Relaxed surfaces of Sc7Y6Te14 (R-3)

Miller indices refer to the conventional cell with roughly a = 11.2 Å, c = 20.9 Å. A slab's termination, or an adsorbate's site, needn't be the most stable one. Unless it was free, the lattice is the bulk crystal's, which may come from another functional.

A (3-1-24) slab (28 Sc, 56 Te and 24 Y atoms), relaxed in r2SCAN with the first 54 atoms held:
108
Lattice="9.5073 0 0 -3.7591 26.5874 0 0 0 24.4559" pbc="T T F"
Te 9.483 0.055 10.671
Sc 6.674 0.989 10.714
Te 7.646 3.761 10.655
Sc 4.822 4.748 10.738
Y -0.875 6.655 10.721
Te 5.684 7.566 10.67
Sc 2.885 8.544 10.738
Te 3.786 11.364 10.739
Sc 1.017 12.348 10.699
Y 4.812 14.235 10.728
Te 1.896 15.18 10.655
Sc -0.885 16.162 10.726
Y 2.925 18.089 10.723
Te -0.014 18.98 10.673
Te 3.951 20.96 10.712
Y 1.03 21.863 10.698
Te -1.89 22.776 10.675
Sc 4.852 23.779 10.714
Y -0.895 25.669 10.731
Te 3.85 1.975 10.797
Te 2.013 5.681 10.781
Te 0.119 9.547 10.777
Y 6.707 10.461 10.754
Te -1.756 13.344 10.778
Te 5.841 17.143 10.796
Sc -2.788 19.975 10.752
Te 2.053 24.758 10.781
Y 0.051 0.051 13.728
Te 6.619 0.942 13.678
Te 1.077 2.922 13.717
Y 7.663 3.825 13.702
Te 4.744 4.739 13.679
Sc 1.978 5.742 13.718
Y 5.738 7.631 13.735
Te 2.85 8.605 13.675
Sc 0.041 9.538 13.718
Te 1.013 12.311 13.659
Sc -1.811 13.298 13.742
Y 1.999 15.205 13.725
Te -0.949 16.115 13.674
Sc 5.759 17.094 13.742
Te 6.66 19.914 13.744
Sc 3.891 20.898 13.704
Y -1.821 22.785 13.733
Te 4.77 23.73 13.66
Sc 1.989 24.712 13.73
Sc 3.846 1.938 13.757
Te -0.821 6.721 13.786
Te 6.724 10.525 13.801
Te 4.887 14.231 13.785
Te 2.993 18.097 13.781
Y 0.074 19.011 13.758
Te 1.118 21.894 13.782
Te -0.792 25.693 13.801
Te 0.908 2.835 7.198
Te 8.535 6.615 7.455
Te 6.615 10.415 7.456
Te 1.077 12.369 7.52
Te 4.746 14.216 7.465
Te 2.813 17.98 7.545
Te 0.901 21.846 7.541
Te -0.958 25.627 7.492
Te 6.725 1.013 7.555
Te 4.874 4.804 7.558
Te 2.971 8.585 7.56
Te -0.834 16.186 7.564
Te 4.902 23.852 7.632
Te -2.699 19.977 7.658
Sc 0.021 0.068 7.918
Y 3.794 1.939 7.908
Sc 7.66 3.802 7.906
Y 1.928 5.673 7.893
Sc 5.78 7.622 7.927
Y 0.029 9.501 7.893
Y -1.855 13.274 7.894
Sc 1.972 15.172 7.908
Y 5.718 17.137 7.898
Sc 0.075 19.034 7.919
Sc -1.87 22.784 7.926
Y 1.993 24.692 7.885
Sc 3.867 11.431 7.953
Sc 0.996 2.856 16.503
Sc -0.917 6.664 16.529
Sc 6.71 10.484 16.55
Y 1.069 12.347 16.548
Sc 4.842 14.219 16.538
Sc 2.974 18.09 16.53
Sc 1.029 21.839 16.537
Sc -0.868 25.702 16.548
Y 6.718 1.012 16.562
Y 4.835 4.785 16.563
Y 2.936 8.613 16.563
Y -0.889 16.182 16.571
Y 4.894 23.737 16.558
Te 5.709 17.022 16.824
Te 3.803 20.896 16.797
Te 3.786 1.917 16.936
Te 1.892 5.701 16.896
Te -0.011 9.482 16.898
Te -1.862 13.273 16.9
Te 0.203 19.028 16.914
Te -1.709 22.894 16.911
Te 1.938 24.688 16.892
Te 0.117 0.07 16.991
Te 7.755 3.872 16.999
Te 5.835 7.671 17.001
Te 2.062 15.246 16.964
Te 3.955 11.451 17.258

A (2-1-13) slab (21 Sc, 42 Te and 18 Y atoms), relaxed in r2SCAN with the first 29 atoms held:
81
Lattice="9.5073 0 0 2.8741 18.2861 0 0 0 28.2525" pbc="T T F"
Te 6.724 17.754 11.865
Te 7.646 1.253 12.019
Sc 4.822 2.213 12.263
Te 2.013 3.127 12.458
Y 8.632 4.097 12.559
Te 5.684 5.004 12.659
Sc 2.885 5.958 12.886
Te 9.627 6.941 13.09
Y 6.707 7.846 13.217
Te 3.786 8.739 13.351
Sc 10.525 9.716 13.474
Te 7.751 10.686 13.715
Y 4.812 11.572 13.812
Te 11.403 12.517 13.896
Sc 8.622 13.474 14.126
Te 5.841 14.43 14.357
Y 2.925 15.375 14.44
Te 9.493 16.262 14.538
Sc 6.72 17.231 14.779
Te 3.951 18.209 14.901
Y 7.663 0.816 15.036
Te 4.744 1.721 15.163
Sc 1.978 2.704 15.366
Te 8.686 3.658 15.594
Y 5.738 4.565 15.693
Te 2.85 5.535 15.794
Sc 9.548 6.449 15.99
Te 6.724 7.408 16.234
Te 10.52 9.193 16.387
Te 7.323 11.885 7.523
Te 11.529 13.666 7.84
Te 5.733 15.758 8.002
Sc 4.851 13.144 8.263
Y 8.609 14.516 8.387
Te 9.624 17.426 8.388
Te 0.903 0.955 8.493
Sc 2.886 16.331 8.759
Y 3.851 0.079 9.041
Te 4.894 2.897 9.13
Sc 7.66 1.75 9.315
Te 8.514 4.619 9.348
Y 1.912 3.617 9.613
Te 2.938 6.51 9.733
Sc 5.747 5.574 9.977
Te 6.622 8.358 10.019
Y 9.535 7.394 10.232
Te 10.6 10.289 10.464
Y 7.633 11.241 10.489
Sc 3.834 9.14 10.596
Te 4.658 11.995 10.829
Sc 11.502 13.287 10.778
Y 5.679 14.913 11.103
Te 8.674 14.02 11.288
Sc 9.572 16.816 11.37
Te 2.877 16.027 11.519
Te 4.86 10.92 16.733
Sc 7.672 10.132 16.882
Te 8.571 12.927 16.964
Y 2.059 12.035 17.15
Te 3.079 14.952 17.423
Sc 5.743 13.661 17.474
Sc 3.903 17.808 17.656
Y 9.611 15.707 17.764
Te 6.644 16.659 17.789
Y 4.835 1.267 18.021
Te 7.748 0.303 18.234
Sc 8.623 3.087 18.275
Te 1.925 2.152 18.519
Y 2.951 5.045 18.639
Te 5.857 4.042 18.905
Sc 6.711 6.911 18.938
Te 9.477 5.765 19.122
Y 10.52 8.582 19.211
Sc 4.851 10.617 19.494
Te 3.96 7.707 19.759
Te 7.621 9.522 19.864
Y 8.636 12.431 19.866
Sc 2.886 13.803 19.99
Te 2.004 11.189 20.25
Te 5.716 13.282 20.412
Te 9.921 15.063 20.729

A (10-11) slab (14 Sc, 28 Te and 12 Y atoms), relaxed in r2SCAN with the first 26 atoms held:
54
Lattice="9.5073 0 0 -2.8741 9.0624 0 0 0 32.2036" pbc="T T F"
Te 6.697 5.041 11.953
Y 6.643 8.084 12.336
Te -0.093 2.072 12.678
Sc -0.011 5.007 12.934
Te 0.024 7.923 13.298
Y 2.823 1.902 13.611
Te 2.755 4.943 13.935
Sc 2.833 7.869 14.231
Te 5.762 1.76 14.492
Y 5.674 4.825 14.842
Te 5.657 7.85 15.221
Sc 8.536 1.735 15.49
Te -0.912 4.717 15.739
Te 1.797 1.594 16.465
Sc 1.857 4.576 16.714
Te 1.861 7.524 16.983
Y 4.718 1.486 17.362
Te 4.63 4.551 17.712
Sc 4.685 7.504 17.972
Te 7.638 1.368 18.268
Y 7.569 4.409 18.593
Te -2.013 7.45 18.906
Sc 0.896 1.304 19.27
Te 0.978 4.239 19.526
Y 0.875 7.29 19.868
Te 3.695 1.269 20.25
Te 1.861 8.916 7.568
Te 4.85 5.444 8.043
Te 7.995 2.499 8.392
Sc 5.223 2.557 8.367
Y 4.63 8.508 8.695
Sc 7.52 5.276 9.325
Te -1.847 8.284 9.317
Y 0.987 2.245 9.974
Te 0.894 5.342 10.008
Sc 0.912 8.279 10.329
Te 3.906 2.149 10.815
Y 3.776 5.227 10.97
Sc 6.829 2.205 11.206
Te 3.676 8.283 11.479
Te 3.842 7.091 20.724
Sc 3.564 4.106 20.997
Y 6.616 1.084 21.234
Te 6.486 4.161 21.388
Sc 6.607 7.094 21.875
Te -0.009 0.969 22.196
Y -0.102 4.066 22.23
Sc 2.872 1.035 22.879
Te -0.142 7.09 22.886
Y 2.889 6.865 23.509
Te 2.397 3.812 23.812
Sc 5.17 3.754 23.837
Te 5.542 0.867 24.161
Te 5.657 6.458 24.635
